Relaxed structures: Pa-3 MgSe2(110) on Fd-3m Si(110)

1 cell of MgSe2(110) on 3 of Si(110), with [001] along [1-1-2]; the film is strained by +3.3% and +3.3% in the plane and −1.7% along its normal. The learned potential PET-MAD placed the film on the substrate, for up to three pairs of terminations. DFT then relaxed up to 6 Å on each side of the interface, with the rest of the substrate held and the rest of the film rigid, and the same atoms of each slab alone.

The interface (6 H, 16 Mg, 32 Se and 72 Si atoms), relaxed in r2SCAN+rVV10:
126
Lattice="3.8403 5.431 0 -7.6806 5.431 0 0 0 56" pbc="T T F"
H 0.008 2.223 7.441
H -5.749 4.58 7.44
H -1.909 4.58 7.44
H 1.932 4.58 7.44
H -3.832 7.654 7.441
H 0.008 7.654 7.441
Si 0.008 1.355 8.657
Si -5.753 5.451 8.656
Si -1.913 5.451 8.656
Si 1.927 5.451 8.656
Si -3.832 6.786 8.657
Si 0.008 6.786 8.657
Si -3.835 2.723 10.557
Si 0.006 2.723 10.557
Si -5.754 4.077 10.555
Si -1.914 4.077 10.555
Si 1.927 4.077 10.555
Si -3.835 8.154 10.557
Si 0.004 1.359 12.469
Si -5.758 5.435 12.47
Si -1.918 5.435 12.47
Si 1.922 5.435 12.47
Si -3.836 6.79 12.469
Si 0.004 6.79 12.469
Si -3.84 2.716 14.384
Si 0 2.716 14.384
Si -5.76 4.073 14.384
Si -1.92 4.073 14.384
Si 1.92 4.073 14.384
Si -3.84 8.146 14.384
Si 0 1.358 16.304
Si -5.76 5.431 16.304
Si -1.92 5.431 16.304
Si 1.92 5.431 16.304
Si -3.84 6.789 16.304
Si 0 6.789 16.304
Si -3.84 2.716 18.224
Si 0 2.716 18.224
Si -5.76 4.073 18.224
Si -1.92 4.073 18.224
Si 1.92 4.073 18.224
Si -3.84 8.146 18.224
Si 0 1.358 20.144
Si -5.76 5.431 20.144
Si -1.92 5.431 20.144
Si 1.92 5.431 20.144
Si -3.84 6.789 20.144
Si 0 6.789 20.144
Si -3.84 2.716 22.064
Si 0 2.716 22.064
Si -5.76 4.073 22.064
Si -1.92 4.073 22.064
Si 1.92 4.073 22.064
Si -3.84 8.146 22.064
Si 0 1.358 23.984
Si -5.76 5.431 23.984
Si -1.92 5.431 23.984
Si 1.92 5.431 23.984
Si -3.84 6.789 23.984
Si 0 6.789 23.984
Si -0.016 2.737 25.858
Si -1.935 4.081 25.905
Si 1.927 4.059 25.896
Si 0.001 8.134 25.922
Si -3.824 8.167 25.904
Si -5.741 4.1 25.951
Si -0.016 1.344 27.723
Si -1.935 5.408 27.847
Si 1.902 5.382 27.846
Si -3.792 6.843 27.84
Si -0.004 6.751 27.835
Si -5.73 5.5 27.887
Si -0.182 2.824 29.553
Si -3.804 2.738 29.695
Si 1.964 3.901 29.688
Si -5.686 4.119 29.819
Si -3.726 8.11 29.83
Si -2.005 4.241 29.882
Se -0.475 0.991 30.909
Se -0.192 6.942 31.641
Mg -2.79 6.276 31.716
Se -5.16 5.098 31.852
Mg 0.908 4.239 32.237
Se -0.5 1.992 33.051
Se -4.406 8.623 33.136
Mg -2.994 2.558 34.011
Mg -6.731 5.328 34.099
Se -2.219 5.209 34.163
Se 0.161 5.344 34.454
Se -5.184 7.471 35.095
Se -1.417 8.805 35.366
Se -1.388 2.319 36.368
Se 3.208 5.482 36.359
Mg -2.937 6.618 36.376
Mg 0.926 3.839 36.47
Se -4.461 4.437 37.361
Se -0.615 5.795 37.655
Mg -2.933 2.514 38.623
Se 1.627 2.493 38.627
Mg -6.773 5.231 38.629
Se -3.658 7.966 38.627
Se -1.407 4.661 39.598
Se 2.432 6.019 39.894
Mg 0.906 3.871 40.869
Se -5.231 5.008 40.865
Mg -2.935 6.581 40.865
Se -0.636 8.161 40.864
Se -0.62 1.722 41.838
Se -4.455 8.51 42.133
Mg -2.932 2.515 43.107
Mg -6.774 5.23 43.101
Se -2.213 5.208 43.105
Se 0.182 5.25 43.105
Se -5.237 7.398 44.107
Se -1.4 8.757 44.33
Se -1.346 2.284 45.217
Se 3.125 5.417 45.306
Mg -2.865 6.694 45.412
Mg 0.91 3.824 45.453
Se -4.319 4.423 46.276
Se -0.632 5.665 46.79
Mg -6.609 5.247 47.144
Mg -2.887 2.555 47.258
Se 1.663 2.411 47.634
Se -3.614 8.098 47.587
Se -1.63 4.421 48.596

The strained slab of Pa-3 MgSe2(110) alone (16 Mg and 32 Se atoms), relaxed in r2SCAN+rVV10:
48
Lattice="3.8403 5.431 0 -7.6806 5.431 0 0 0 30.72" pbc="T T F"
Se 2.28 5.78 6.504
Se -5.112 5.096 7.503
Se -0.711 8.18 7.458
Mg 0.948 3.945 7.816
Mg -2.958 6.747 7.955
Se -0.702 1.697 8.305
Se -4.492 8.63 8.832
Mg -2.971 2.504 9.635
Mg -6.674 5.348 9.673
Se -2.196 5.144 9.814
Se 0.183 5.279 9.892
Se -5.219 7.414 10.775
Se -1.383 8.764 11.006
Se -1.39 2.304 11.966
Se 3.236 5.477 11.955
Mg -2.912 6.608 12.027
Mg 0.923 3.873 12.059
Se -4.45 4.449 12.974
Se -0.604 5.806 13.268
Mg -2.922 2.526 14.236
Se 1.638 2.504 14.241
Mg -6.762 5.242 14.242
Se -3.647 7.977 14.241
Se -1.397 4.673 15.212
Se 2.443 6.03 15.507
Mg 0.917 3.882 16.482
Se -5.221 5.02 16.479
Mg -2.924 6.592 16.479
Se -0.625 8.173 16.477
Se -0.61 1.733 17.452
Se -4.444 8.522 17.746
Mg -2.921 2.527 18.72
Mg -6.763 5.241 18.714
Se -2.202 5.22 18.719
Se 0.193 5.262 18.719
Se -5.226 7.41 19.721
Se -1.389 8.769 19.943
Se -1.335 2.295 20.831
Se 3.136 5.428 20.919
Mg -2.854 6.706 21.025
Mg 0.92 3.835 21.066
Se -4.308 4.435 21.889
Se -0.621 5.677 22.404
Mg -6.598 5.259 22.757
Mg -2.876 2.566 22.871
Se 1.674 2.423 23.247
Se -3.603 8.109 23.2
Se -1.619 4.433 24.209
